Relaxed structures from a DFT study of interstitial H in amorphous In-Zn oxide (In:Zn = 1:3)

They can include metastable forms and reference structures, such as a clean host or a free molecule. Learned potentials proposed many of the starting structures, and made any amorphous part.

A periodic cell (HIn18O81Zn54, charge +1), relaxed in r2SCAN:
154
Lattice="12.3486 0 0 0 12.3486 0 0 0 12.3486" pbc="T T T"
Zn 2.695 0.589 0.006
O 6.045 6.836 0.14
O 7.365 10.864 0.086
In 5.845 1.822 0.245
O 3.477 5.177 0.184
In 0.005 11.568 0.156
In 7.114 8.702 0.315
In 11.646 2.288 0.442
O 1.011 7.452 0.427
O 4.591 0.07 0.497
O 7.924 1.407 0.55
O 3.115 2.509 0.616
O 11.44 9.82 0.553
O 0.903 0.938 0.955
O 8.989 7.945 1.053
Zn 12.341 5.889 1.171
Zn 4.475 6.481 1.231
O 0.463 3.997 1.307
Zn 4.053 3.91 1.612
O 8.037 5.1 1.562
O 3.417 8.131 1.56
Zn 9.933 9.616 1.643
Zn 9.696 4.041 1.742
O 5.723 2.885 2.089
Zn 1.453 8.276 2.088
Zn 7.083 11.239 2.052
Zn 9.023 1.13 2.228
O 9.05 11.465 2.172
O 10.533 2.332 2.257
In 1.674 2.514 2.374
O 6.662 9.262 2.389
Zn 4.056 12.134 2.352
Zn 8.953 6.641 2.573
Zn 6.621 4.484 2.68
O 0.124 6.831 3.031
In 4.751 8.73 3.023
O 5.034 5.941 3.133
O 5.92 12.285 3.149
O 2.689 0.835 3.311
O 10.159 5.163 3.281
O 0.974 9.603 3.327
O 3.236 3.669 3.372
O 11.818 12.263 3.449
Zn 6.553 1.736 3.516
O 3.838 10.544 3.47
O 10.034 9.329 3.57
Zn 1.242 11.688 3.761
Zn 11.361 1.711 3.946
Zn 8.04 9.17 3.918
Zn 10.24 11.308 3.871
O 8.385 1.708 3.962
O 0.49 3.013 4.146
In 12.165 5.032 4.083
O 8.116 7.285 4.236
In 11.774 8.393 4.364
Zn 3.785 2.111 4.452
O 7.284 4.621 4.512
Zn 3.572 5.239 4.523
Zn 6.401 6.441 4.458
Zn 5.24 11.223 4.686
Zn 2.45 9.425 4.761
Zn 9.213 4.486 4.946
O 3.987 8.153 4.868
O 5.618 2.118 5.202
O 6.707 9.979 5.202
O 1.696 5.302 5.254
O 1.829 11.171 5.56
O 9.668 11.272 5.729
Zn 8.786 1.488 5.812
O 10.793 1.612 5.817
Zn 1.49 3.369 5.831
O 10.985 4.764 5.878
O 0.957 8.532 5.862
O 10.459 7.788 6.009
Zn 5.422 8.751 6.091
O 2.904 2.098 6.206
In 6.488 3.783 6.227
O 4.512 4.666 6.312
O 6.358 7.003 6.312
Zn 8.354 7.494 6.368
Zn 1.467 6.805 6.474
Zn 7.884 10.88 6.506
O 4.638 11.627 6.527
Zn 2.79 0.161 6.55
Zn 5.783 0.808 6.61
O 8.616 3.35 6.634
Zn 10.228 9.54 6.752
Zn 10.963 12.346 6.903
Zn 0.93 10.264 7.008
O 7.636 0.42 7.097
In 11.161 3.131 7.246
Zn 10.679 6.194 7.3
O 8.427 9.27 7.534
Zn 3.636 3.268 7.61
In 4.865 6.351 7.612
O 11.482 10.65 7.694
O 0.947 3.36 7.798
O 8.733 6.217 7.836
O 2.813 6.483 7.912
O 4.661 8.693 7.891
O 0.13 6.471 7.992
O 5.071 1.839 8.134
Zn 5.012 10.565 8.211
O 1.751 12.328 8.156
O 11.202 1.318 8.441
H 5.736 2.554 8.413
O 6.477 3.919 8.358
Zn 1.55 5.121 8.659
O 1.498 9.383 8.714
In 8.527 4.173 8.754
O 10.612 4.39 8.834
Zn 3.01 8.218 8.832
Zn 0.013 8.092 8.888
In 7.593 0.482 9.235
In 0.835 1.536 9.185
O 6.642 10.923 9.258
Zn 7.683 6.866 9.355
Zn 8.246 9.781 9.431
O 3.562 3.947 9.454
O 5.741 6.35 9.52
Zn 11.045 10.652 9.637
Zn 4.223 1 9.667
O 4.019 11.343 9.724
O 8.715 2.173 9.79
In 1.962 11.075 9.876
Zn 5.401 4.38 10.015
O 9.249 11.552 9.97
O 11.153 8.777 10.126
Zn 10.383 0.985 10.155
O 0.07 11.855 10.38
O 2.568 1.42 10.512
O 5.99 0.912 10.635
O 1.19 5.203 10.586
O 8.436 5.466 10.62
In 11.415 4.638 10.731
O 8.044 8.303 10.672
O 3.149 7.922 10.759
O 0.178 2.752 10.852
Zn 5.071 7.555 10.857
In 5.599 11.222 11.22
In 2.355 3.515 11.262
O 6.381 3.623 11.543
Zn 8.393 2.861 11.603
Zn 2.23 6.477 11.63
Zn 9.376 7.066 11.555
Zn 11.875 8.261 11.831
O 5.181 9.306 11.837
O 11.097 6.33 11.961
O 10.597 0.536 12.07
O 2.112 10.878 12.05
O 10.1 3.635 12.153
Zn 7.2 5.311 12.153
Zn 8.886 12.014 12.233
Zn 3.217 9.285 12.266

A periodic cell (HIn18O81Zn54, charge +1), relaxed in HSE06:
154
Lattice="12.3486 0 0 0 12.3486 0 0 0 12.3486" pbc="T T T"
Zn 2.68 0.605 0.001
O 6.049 6.846 0.147
O 7.366 10.861 0.074
In 0.008 11.566 0.122
In 5.885 1.81 0.24
O 3.491 5.182 0.2
In 7.117 8.706 0.303
In 11.647 2.276 0.445
O 1.006 7.439 0.434
O 4.592 0.104 0.484
O 7.942 1.402 0.544
O 3.044 2.527 0.623
O 11.448 9.833 0.553
O 0.881 0.917 0.963
O 8.976 7.942 1.053
Zn 12.33 5.885 1.172
O 0.428 3.99 1.331
Zn 4.481 6.487 1.252
Zn 4.047 3.883 1.606
O 8.035 5.079 1.565
O 3.422 8.145 1.555
Zn 9.945 9.603 1.645
Zn 9.706 4.026 1.748
Zn 7.092 11.238 2.04
O 5.723 2.87 2.072
Zn 1.455 8.258 2.093
Zn 9.033 1.118 2.232
O 9.056 11.455 2.17
O 10.54 2.314 2.256
Zn 4.068 12.179 2.349
In 1.656 2.521 2.375
O 6.655 9.266 2.373
Zn 8.932 6.621 2.579
Zn 6.611 4.475 2.687
O 0.107 6.816 3.048
In 4.74 8.796 2.99
O 5.04 5.906 3.128
O 5.928 12.287 3.14
O 2.681 0.852 3.303
O 10.156 5.148 3.291
O 0.974 9.582 3.334
O 3.222 3.663 3.365
Zn 6.551 1.734 3.526
O 3.829 10.581 3.455
O 11.824 12.262 3.522
O 10.044 9.32 3.573
Zn 1.254 11.687 3.771
Zn 8.033 9.16 3.906
Zn 10.243 11.295 3.874
O 8.383 1.701 3.96
Zn 11.362 1.714 3.963
O 0.485 3.021 4.146
In 12.153 5.023 4.089
O 8.1 7.284 4.237
In 11.779 8.383 4.363
Zn 3.772 2.121 4.457
O 7.275 4.618 4.518
Zn 3.566 5.222 4.514
Zn 6.388 6.434 4.466
Zn 5.24 11.227 4.678
O 4.014 8.184 4.821
Zn 2.446 9.419 4.758
Zn 9.21 4.473 4.952
O 5.615 2.128 5.208
O 1.689 5.302 5.247
O 6.706 9.986 5.192
O 1.842 11.161 5.57
O 9.662 11.283 5.734
Zn 8.781 1.499 5.815
O 10.782 1.637 5.839
Zn 1.486 3.373 5.832
O 10.991 4.755 5.887
O 0.956 8.518 5.855
O 10.465 7.8 6.002
Zn 5.422 8.748 6.08
O 2.901 2.105 6.209
In 6.483 3.79 6.227
O 4.519 4.675 6.32
O 6.344 7 6.318
Zn 8.344 7.498 6.382
Zn 1.46 6.793 6.48
Zn 7.881 10.887 6.497
O 4.65 11.637 6.522
Zn 2.792 0.16 6.558
Zn 5.778 0.826 6.624
O 8.597 3.36 6.631
Zn 10.215 9.554 6.743
Zn 10.97 0.004 6.899
Zn 0.932 10.239 6.996
O 7.628 0.424 7.106
In 11.174 3.137 7.263
Zn 10.682 6.204 7.281
O 8.421 9.275 7.529
Zn 3.646 3.273 7.613
In 4.86 6.357 7.614
O 11.493 10.648 7.676
O 0.945 3.364 7.803
O 8.74 6.213 7.84
O 2.817 6.483 7.911
O 4.658 8.7 7.878
O 0.124 6.477 8
O 5.071 1.853 8.146
O 1.774 0.011 8.176
Zn 5.008 10.57 8.215
O 11.226 1.322 8.442
H 5.738 2.559 8.414
O 6.487 3.916 8.351
In 8.53 4.172 8.741
Zn 1.537 5.131 8.671
O 1.518 9.395 8.714
Zn 3.019 8.217 8.835
O 10.606 4.367 8.854
Zn 0.031 8.107 8.888
In 7.599 0.472 9.233
In 0.84 1.546 9.194
O 6.64 10.928 9.262
Zn 7.679 6.848 9.364
Zn 8.235 9.778 9.429
O 3.564 3.944 9.467
O 5.732 6.349 9.51
Zn 11.057 10.656 9.619
Zn 4.231 1.001 9.68
O 4.023 11.347 9.733
O 8.709 2.165 9.776
In 1.968 11.089 9.863
Zn 5.41 4.375 10.006
O 9.252 11.554 9.957
Zn 10.381 0.992 10.143
O 11.175 8.788 10.126
O 0.08 11.856 10.366
O 2.572 1.437 10.512
O 6.009 0.902 10.634
O 1.188 5.193 10.599
O 8.421 5.45 10.624
In 11.418 4.623 10.74
O 8.042 8.295 10.669
O 3.156 7.907 10.76
O 0.181 2.75 10.86
Zn 5.074 7.546 10.869
In 5.603 11.226 11.217
In 2.356 3.517 11.254
O 6.381 3.611 11.545
Zn 8.405 2.861 11.586
Zn 2.238 6.468 11.648
Zn 9.362 7.043 11.563
Zn 11.871 8.263 11.839
O 5.19 9.317 11.83
O 11.095 6.322 11.948
O 2.112 10.881 12.026
O 10.607 0.534 12.055
O 10.111 3.624 12.153
Zn 7.183 5.302 12.166
Zn 3.222 9.286 12.242
Zn 8.891 12.015 12.222

A periodic cell (HIn18O81Zn54, charge -1), relaxed in r2SCAN:
154
Lattice="12.3486 0 0 0 12.3486 0 0 0 12.3486" pbc="T T T"
Zn 2.646 0.564 0.031
In 5.706 2.041 0.068
O 7.306 10.848 0.118
In 12.29 11.558 0.113
O 6.052 6.836 0.184
In 7.064 8.715 0.285
In 11.618 2.235 0.378
O 3.369 5.189 0.387
O 4.552 0.131 0.486
O 7.835 1.338 0.512
O 1.032 7.412 0.491
O 11.399 9.812 0.554
O 2.984 2.46 0.799
O 8.998 8.018 0.918
O 0.823 0.896 0.967
Zn 12.347 5.88 1.249
O 0.395 3.966 1.305
Zn 4.488 6.465 1.275
O 3.432 8.162 1.545
O 8.151 5.036 1.626
Zn 9.866 9.692 1.624
Zn 4.058 3.894 1.695
Zn 9.934 4.131 1.663
O 5.752 2.932 2.031
Zn 8.971 1.111 2.114
Zn 7.06 11.145 2.064
O 10.496 2.313 2.22
Zn 1.534 8.248 2.155
O 8.997 11.462 2.279
Zn 3.998 12.035 2.296
In 1.598 2.494 2.418
Zn 8.983 6.709 2.354
O 6.631 9.15 2.425
Zn 7.355 3.788 2.833
O 10.355 5.364 3.114
O 0.298 6.83 3.123
In 4.7 8.572 3.148
O 5.848 12.112 3.169
O 2.649 0.781 3.304
O 4.825 6.281 3.278
O 0.913 9.596 3.335
Zn 6.28 1.562 3.407
O 3.184 3.686 3.419
O 3.762 10.452 3.41
O 11.767 12.243 3.426
O 9.995 9.243 3.536
O 8.142 1.984 3.705
Zn 1.195 11.666 3.718
Zn 11.313 1.694 3.905
Zn 8.01 9.014 3.939
Zn 10.23 11.241 3.879
O 0.44 2.996 4.19
In 12.22 5.047 4.169
O 8.192 7.08 4.153
Zn 3.706 2.093 4.426
Zn 6.4 6.288 4.384
In 11.75 8.366 4.374
O 7.397 4.597 4.605
Zn 3.54 5.257 4.56
Zn 5.148 11.04 4.673
Zn 9.225 5.303 4.802
Zn 2.357 9.467 4.814
O 5.562 2.115 5.137
O 3.861 8.267 5.054
O 6.68 9.861 5.199
O 1.683 5.261 5.374
Zn 8.636 1.627 5.584
O 1.69 11.179 5.553
O 10.604 1.571 5.715
O 9.656 11.164 5.715
O 10.83 4.854 5.836
Zn 1.426 3.297 5.921
O 0.863 8.535 5.927
O 10.374 7.731 6.006
O 2.87 2.031 6.18
O 4.594 4.618 6.194
Zn 5.361 8.706 6.211
In 6.561 3.674 6.274
O 6.345 6.979 6.251
Zn 2.707 0.12 6.548
Zn 5.596 0.742 6.488
Zn 1.549 6.86 6.515
Zn 8.239 7.552 6.524
Zn 7.825 10.887 6.457
O 4.515 11.523 6.465
O 7.538 0.443 6.819
Zn 10.19 9.479 6.768
O 8.571 3.188 6.903
Zn 10.798 12.308 6.898
Zn 0.852 10.328 7.088
In 10.856 3.114 7.174
Zn 10.692 6.205 7.394
Zn 3.876 3.139 7.456
O 8.359 9.306 7.535
O 0.639 3.293 7.712
In 4.99 6.16 7.654
O 11.38 10.596 7.753
O 8.73 6.296 7.918
O 2.918 6.478 7.912
O 0.178 6.449 8.037
O 5.22 1.768 8.095
O 4.784 8.717 8.054
O 1.567 12.289 8.084
Zn 4.953 10.631 8.233
O 6.417 4.343 8.279
O 11.057 1.276 8.377
Zn 1.564 5.013 8.54
H 3.051 3.902 8.616
O 10.576 4.437 8.833
Zn 3.076 8.217 8.841
O 1.538 9.402 8.752
In 7.177 0.882 8.925
In 8.476 4.284 8.874
Zn 0.119 8.084 8.956
In 0.694 1.55 9.112
O 6.623 11.163 9.119
Zn 7.595 6.957 9.41
Zn 8.121 9.951 9.394
O 5.678 6.349 9.646
Zn 4.192 1.328 9.739
O 8.616 2.186 9.727
Zn 10.976 10.514 9.706
O 4.001 11.448 9.719
In 1.967 11.193 9.888
Zn 10.188 0.873 10.04
Zn 5.578 4.333 10.102
O 9.255 11.445 10.069
O 11.122 8.601 10.185
O 12.343 11.759 10.359
O 2.367 1.259 10.484
O 1.329 5.123 10.524
O 8.517 5.667 10.641
O 7.976 8.447 10.619
O 5.996 0.934 10.664
In 11.465 4.668 10.704
O 0.165 2.771 10.827
O 4.293 3.118 10.776
O 3.087 7.914 10.792
Zn 5.011 7.588 10.904
In 5.571 11.304 11.195
Zn 9.526 7.298 11.333
In 2.318 3.425 11.405
Zn 8.48 2.744 11.638
O 6.768 3.704 11.556
Zn 2.237 6.434 11.665
O 5.149 9.358 11.777
Zn 11.934 8.241 11.919
O 10.519 0.546 12.014
O 11.125 6.308 11.991
Zn 8.751 12.03 12.025
O 10.136 3.634 12.094
O 2.066 10.875 12.073
Zn 7.362 5.406 12.231
Zn 3.196 9.308 12.278

A periodic cell (HIn18O81Zn54, charge -1), relaxed in HSE06:
154
Lattice="12.3486 0 0 0 12.3486 0 0 0 12.3486" pbc="T T T"
Zn 2.63 0.57 0.024
In 5.737 2.025 0.071
O 7.299 10.842 0.111
In 12.289 11.557 0.083
O 6.061 6.845 0.185
In 7.066 8.719 0.277
In 11.618 2.221 0.377
O 3.399 5.196 0.391
O 4.542 0.15 0.482
O 7.846 1.332 0.506
O 1.025 7.397 0.495
O 11.406 9.823 0.551
O 2.925 2.473 0.788
O 8.989 8.013 0.919
O 0.802 0.876 0.971
Zn 12.336 5.877 1.248
O 0.352 3.959 1.336
Zn 4.497 6.477 1.287
O 3.429 8.172 1.546
O 8.161 5.013 1.623
Zn 9.88 9.675 1.628
Zn 4.043 3.867 1.676
Zn 9.949 4.11 1.669
O 5.742 2.911 2.023
Zn 8.973 1.101 2.113
Zn 7.06 11.137 2.06
O 10.5 2.292 2.217
Zn 1.529 8.234 2.157
O 8.996 11.451 2.277
Zn 4.005 12.057 2.304
In 1.582 2.502 2.418
Zn 8.969 6.691 2.352
O 6.623 9.146 2.417
Zn 7.339 3.784 2.83
O 10.356 5.354 3.115
O 0.28 6.824 3.139
In 4.694 8.591 3.135
O 5.853 12.113 3.167
O 2.642 0.8 3.295
O 4.832 6.302 3.284
O 0.913 9.583 3.34
Zn 6.289 1.556 3.422
O 3.174 3.69 3.405
O 3.765 10.462 3.396
O 10.009 9.24 3.542
O 11.768 12.246 3.486
O 8.144 1.986 3.705
Zn 1.197 11.666 3.728
Zn 11.316 1.701 3.917
Zn 8.008 9.007 3.93
Zn 10.226 11.234 3.878
O 0.439 3.007 4.187
In 12.214 5.043 4.168
O 8.191 7.081 4.152
Zn 3.696 2.111 4.424
Zn 6.401 6.296 4.403
In 11.757 8.363 4.376
Zn 3.538 5.256 4.546
O 7.391 4.6 4.601
Zn 5.146 11.033 4.668
Zn 9.226 5.302 4.794
Zn 2.356 9.467 4.81
O 3.88 8.294 5.035
O 5.561 2.133 5.141
O 6.683 9.861 5.199
O 1.678 5.264 5.363
Zn 8.641 1.639 5.593
O 1.704 11.177 5.56
O 10.604 1.595 5.731
O 9.646 11.185 5.716
O 10.836 4.852 5.836
Zn 1.422 3.303 5.921
O 0.864 8.53 5.922
O 10.38 7.748 6.005
O 2.869 2.038 6.176
O 4.604 4.623 6.191
Zn 5.359 8.703 6.218
In 6.566 3.69 6.266
O 6.339 6.977 6.275
Zn 7.821 10.9 6.448
Zn 5.599 0.765 6.495
Zn 1.544 6.853 6.516
O 4.529 11.543 6.46
Zn 2.709 0.124 6.554
Zn 8.23 7.566 6.559
O 7.535 0.458 6.832
Zn 10.177 9.499 6.757
O 8.569 3.213 6.893
Zn 10.807 12.318 6.893
Zn 0.861 10.314 7.082
In 10.862 3.123 7.184
Zn 3.887 3.136 7.446
Zn 10.697 6.215 7.375
O 8.357 9.322 7.537
O 0.639 3.291 7.716
In 4.985 6.144 7.655
O 11.391 10.598 7.736
O 8.738 6.294 7.925
O 2.927 6.481 7.905
O 0.179 6.455 8.037
O 5.217 1.767 8.113
O 4.783 8.746 8.056
O 1.578 12.306 8.096
Zn 4.949 10.655 8.241
O 6.424 4.337 8.273
O 11.067 1.284 8.379
Zn 1.56 5.02 8.55
H 3.071 3.904 8.63
O 10.573 4.422 8.846
Zn 3.092 8.214 8.845
O 1.556 9.406 8.752
In 7.157 0.888 8.928
In 8.481 4.286 8.858
Zn 0.135 8.091 8.954
In 0.69 1.553 9.112
O 6.62 11.178 9.13
Zn 7.581 6.939 9.421
Zn 8.11 9.954 9.4
O 5.665 6.339 9.635
O 8.601 2.181 9.71
Zn 10.989 10.512 9.69
O 3.996 11.464 9.735
Zn 4.194 1.32 9.76
In 1.967 11.197 9.877
Zn 10.178 0.87 10.028
Zn 5.586 4.312 10.1
O 9.267 11.432 10.068
O 11.142 8.604 10.184
O 0.003 11.759 10.347
O 2.355 1.278 10.48
O 1.332 5.102 10.535
O 8.504 5.649 10.636
O 7.972 8.437 10.617
O 6.005 0.925 10.675
In 11.463 4.647 10.711
O 0.159 2.764 10.831
O 4.299 3.106 10.794
O 3.094 7.894 10.795
Zn 5.016 7.575 10.913
In 5.564 11.306 11.202
Zn 9.518 7.281 11.33
In 2.323 3.409 11.376
Zn 8.485 2.741 11.624
O 6.768 3.693 11.564
Zn 2.243 6.417 11.681
O 5.155 9.363 11.768
Zn 11.931 8.241 11.925
O 10.524 0.545 12.002
O 11.125 6.297 11.971
O 2.063 10.872 12.048
Zn 8.749 12.024 12.011
O 10.144 3.619 12.093
Zn 7.356 5.396 12.237
Zn 3.2 9.303 12.262

A periodic cell (HIn18O81Zn54, charge +1), relaxed in r2SCAN:
154
Lattice="12.3486 0 0 0 12.3486 0 0 0 12.3486" pbc="T T T"
O 7.338 10.915 0.065
O 3.461 5.197 0.237
O 6.038 6.873 0.192
In 12.344 11.589 0.179
In 5.803 1.878 0.326
In 7.115 8.736 0.31
O 4.604 0.092 0.483
In 11.637 2.308 0.472
O 1.008 7.45 0.457
O 11.417 9.843 0.545
O 7.894 1.442 0.578
O 3.168 2.512 0.646
O 0.911 0.958 0.956
O 8.98 7.946 1.064
Zn 12.343 5.88 1.188
Zn 4.48 6.493 1.279
O 0.463 3.992 1.368
O 8.024 5.103 1.57
O 3.421 8.141 1.602
Zn 9.927 9.611 1.647
Zn 4.034 3.945 1.677
Zn 9.688 4.053 1.752
Zn 7.075 11.257 2.048
Zn 1.466 8.245 2.128
Zn 9.003 1.156 2.246
O 5.709 2.898 2.165
O 9.045 11.479 2.157
O 10.525 2.339 2.281
In 1.677 2.491 2.406
O 6.677 9.286 2.385
Zn 4.048 12.134 2.352
Zn 8.941 6.639 2.584
Zn 6.636 4.488 2.716
In 4.778 8.763 3.041
O 0.141 6.807 3.053
O 5.037 5.897 3.16
O 5.902 12.282 3.151
O 2.681 0.808 3.338
O 10.169 5.172 3.286
O 0.952 9.597 3.333
O 3.224 3.635 3.414
O 11.811 12.26 3.422
O 3.822 10.555 3.489
Zn 6.538 1.718 3.568
O 10.024 9.32 3.57
Zn 1.225 11.658 3.751
Zn 8.031 9.152 3.925
Zn 10.241 11.3 3.859
O 8.374 1.712 3.978
Zn 11.367 1.703 3.959
In 12.182 4.994 4.096
O 0.506 2.978 4.195
O 8.105 7.27 4.25
In 11.757 8.358 4.363
Zn 3.786 2.092 4.495
O 7.301 4.596 4.55
Zn 6.392 6.411 4.499
Zn 3.582 5.197 4.569
Zn 2.45 9.406 4.739
Zn 5.236 11.241 4.714
O 3.992 8.152 4.857
Zn 9.219 4.508 4.962
O 6.678 9.951 5.193
O 5.612 2.046 5.266
O 1.698 5.258 5.276
O 1.751 11.135 5.586
O 9.673 11.258 5.719
Zn 8.788 1.481 5.817
O 10.793 1.604 5.828
O 0.983 8.449 5.822
Zn 1.522 3.346 5.905
O 10.972 4.763 5.888
O 10.471 7.799 6.029
Zn 5.394 8.709 6.124
In 6.505 3.71 6.248
O 2.933 2.064 6.261
O 4.521 4.6 6.29
O 6.365 6.992 6.338
Zn 8.349 7.498 6.4
Zn 2.739 0.126 6.485
Zn 1.524 6.753 6.502
Zn 7.869 10.869 6.457
O 4.609 11.603 6.542
O 8.627 3.322 6.689
Zn 5.711 0.826 6.782
Zn 10.22 9.55 6.769
Zn 10.966 12.335 6.889
Zn 0.894 10.092 6.964
O 7.626 0.398 7.051
In 11.147 3.128 7.265
Zn 10.716 6.201 7.319
O 8.417 9.3 7.542
Zn 3.847 3.165 7.673
In 4.976 6.198 7.678
O 11.517 10.658 7.684
O 0.912 3.324 7.836
O 8.785 6.29 7.893
O 2.899 6.444 7.904
O 4.712 8.689 7.932
O 0.186 6.416 8.008
Zn 5.021 10.548 8.225
O 1.959 0.065 8.288
O 6.457 4.282 8.268
O 5.081 1.728 8.371
O 11.187 1.291 8.453
In 8.512 4.236 8.749
Zn 1.666 5.058 8.685
O 1.52 9.309 8.673
O 10.6 4.398 8.846
Zn 3.074 8.165 8.824
Zn 0.037 8.003 8.937
In 7.683 0.475 9.155
Zn 3.668 0.754 9.15
In 0.781 1.535 9.256
O 6.628 10.979 9.29
O 3.549 4.012 9.445
Zn 7.661 6.888 9.396
Zn 8.219 9.795 9.437
O 5.733 6.402 9.627
Zn 11.042 10.654 9.623
O 8.695 2.21 9.779
O 3.974 11.244 9.775
H 5.637 1.472 9.934
In 1.904 10.921 9.923
O 9.274 11.556 9.929
Zn 5.419 4.33 9.982
O 11.225 8.796 10.135
Zn 10.362 1.027 10.179
O 0.084 11.847 10.38
O 2.536 1.479 10.55
O 1.207 5.188 10.612
O 6.126 0.995 10.663
In 11.418 4.645 10.734
O 8.418 5.477 10.656
O 8.067 8.335 10.697
O 3.107 7.964 10.783
O 0.121 2.759 10.884
Zn 5.034 7.599 10.911
In 5.561 11.264 11.21
In 2.408 3.53 11.287
Zn 8.372 2.881 11.607
O 6.353 3.628 11.556
Zn 2.226 6.488 11.647
Zn 9.362 7.045 11.593
Zn 11.876 8.266 11.862
O 5.168 9.345 11.876
O 11.104 6.334 11.971
O 10.588 0.548 12.073
O 2.095 10.879 12.088
O 10.083 3.645 12.171
Zn 7.154 5.332 12.17
Zn 2.7 0.607 12.328
Zn 3.214 9.296 12.321
Zn 8.877 12.046 12.285

A periodic cell (HIn18O81Zn54, charge +1), relaxed in HSE06:
154
Lattice="12.3486 0 0 0 12.3486 0 0 0 12.3486" pbc="T T T"
O 7.334 10.886 0.053
O 6.039 6.874 0.184
In 0.012 11.619 0.172
In 5.745 1.887 0.32
O 3.453 5.206 0.28
In 7.109 8.732 0.294
O 4.605 0.027 0.47
In 11.615 2.309 0.487
O 3.534 2.487 0.473
O 1.004 7.411 0.466
O 7.849 1.39 0.559
O 11.496 9.859 0.618
O 0.97 1.026 0.917
O 8.983 7.965 1.051
Zn 12.345 5.841 1.189
O 0.495 3.936 1.334
Zn 4.491 6.512 1.295
O 8.021 5.133 1.598
O 3.432 8.165 1.59
Zn 9.938 9.634 1.64
Zn 4.045 3.919 1.719
Zn 9.666 4.051 1.801
Zn 7.073 11.267 2.015
Zn 1.474 8.222 2.127
Zn 9.01 1.111 2.195
O 5.742 2.887 2.19
O 9.032 11.439 2.193
O 10.515 2.33 2.287
Zn 4.05 12.138 2.342
O 6.655 9.285 2.365
In 1.611 2.472 2.468
Zn 8.929 6.662 2.597
Zn 6.645 4.478 2.731
In 4.757 8.836 3.019
O 0.142 6.777 3.063
O 5.893 12.269 3.144
O 5.016 5.842 3.155
O 2.676 0.824 3.318
O 10.173 5.183 3.312
O 3.172 3.605 3.401
O 0.965 9.559 3.353
O 11.827 12.257 3.421
O 3.794 10.587 3.509
Zn 6.549 1.693 3.571
O 10.043 9.295 3.568
Zn 1.225 11.623 3.77
Zn 8.021 9.17 3.903
Zn 10.25 11.283 3.856
O 8.385 1.662 3.951
Zn 11.333 1.69 3.964
In 12.168 5.008 4.141
O 0.466 2.993 4.211
O 8.069 7.293 4.255
In 11.765 8.345 4.359
Zn 3.792 2.083 4.498
Zn 6.361 6.415 4.503
O 7.311 4.618 4.56
Zn 3.563 5.18 4.558
Zn 5.238 11.25 4.719
O 4.02 8.167 4.818
Zn 2.449 9.39 4.763
Zn 9.227 4.521 4.982
O 6.676 9.963 5.197
O 5.625 2.045 5.28
O 1.692 5.258 5.29
O 1.75 11.13 5.606
O 9.68 11.236 5.72
Zn 8.78 1.477 5.797
O 10.775 1.597 5.817
O 0.977 8.439 5.832
Zn 1.505 3.342 5.915
O 10.988 4.757 5.913
O 10.486 7.789 6.019
Zn 5.39 8.71 6.128
In 6.521 3.714 6.226
O 2.925 2.07 6.254
O 4.536 4.599 6.275
O 6.329 6.985 6.348
Zn 8.327 7.498 6.393
Zn 2.744 0.122 6.505
Zn 1.507 6.75 6.529
Zn 7.872 10.873 6.462
O 4.614 11.627 6.546
O 8.64 3.324 6.67
Zn 5.728 0.834 6.817
Zn 10.206 9.531 6.772
Zn 10.943 12.312 6.891
Zn 0.878 10.084 6.97
O 7.644 0.405 7.081
In 11.114 3.1 7.261
Zn 10.723 6.203 7.324
O 8.407 9.3 7.55
Zn 3.887 3.172 7.644
In 4.95 6.181 7.677
O 11.503 10.623 7.705
O 0.885 3.327 7.835
O 8.786 6.294 7.874
O 2.883 6.424 7.92
O 4.677 8.723 7.922
O 0.175 6.456 8.064
O 6.503 4.271 8.229
Zn 4.997 10.574 8.243
O 1.955 0.096 8.305
O 11.166 1.253 8.402
O 5.06 1.731 8.386
In 8.53 4.253 8.729
Zn 1.587 5.066 8.701
O 1.532 9.327 8.688
O 10.6 4.411 8.821
Zn 3.068 8.155 8.83
Zn 0.019 8.068 8.963
In 7.734 0.482 9.178
Zn 3.634 0.796 9.188
In 0.747 1.559 9.224
O 6.623 11.011 9.281
O 3.68 4.071 9.408
Zn 7.679 6.903 9.384
Zn 8.199 9.812 9.446
O 5.756 6.41 9.585
Zn 11.025 10.716 9.649
O 8.701 2.239 9.789
O 3.957 11.291 9.795
H 5.651 1.449 9.903
In 1.891 10.945 9.914
Zn 5.554 4.34 9.955
O 9.247 11.562 10.011
O 11.225 8.844 10.186
Zn 10.449 1.258 10.253
O 0.093 11.87 10.388
O 2.444 1.594 10.533
O 8.438 5.496 10.641
O 6.133 1.002 10.651
O 12.005 2.57 10.743
In 11.346 4.599 10.745
O 1.215 4.983 10.657
O 8.067 8.339 10.692
O 3.096 7.891 10.784
Zn 5.035 7.567 10.901
In 2.731 3.599 11.24
In 5.572 11.266 11.2
Zn 8.339 2.86 11.637
O 6.392 3.644 11.572
Zn 2.174 6.431 11.639
Zn 9.388 7.068 11.582
O 5.171 9.335 11.816
O 11.128 6.312 11.939
Zn 11.889 8.292 11.9
O 2.091 10.882 12.062
O 10.595 0.514 12.156
O 10.032 3.66 12.234
Zn 7.194 5.35 12.182
Zn 8.862 12.026 12.164
Zn 2.732 0.639 12.289
Zn 3.222 9.286 12.272
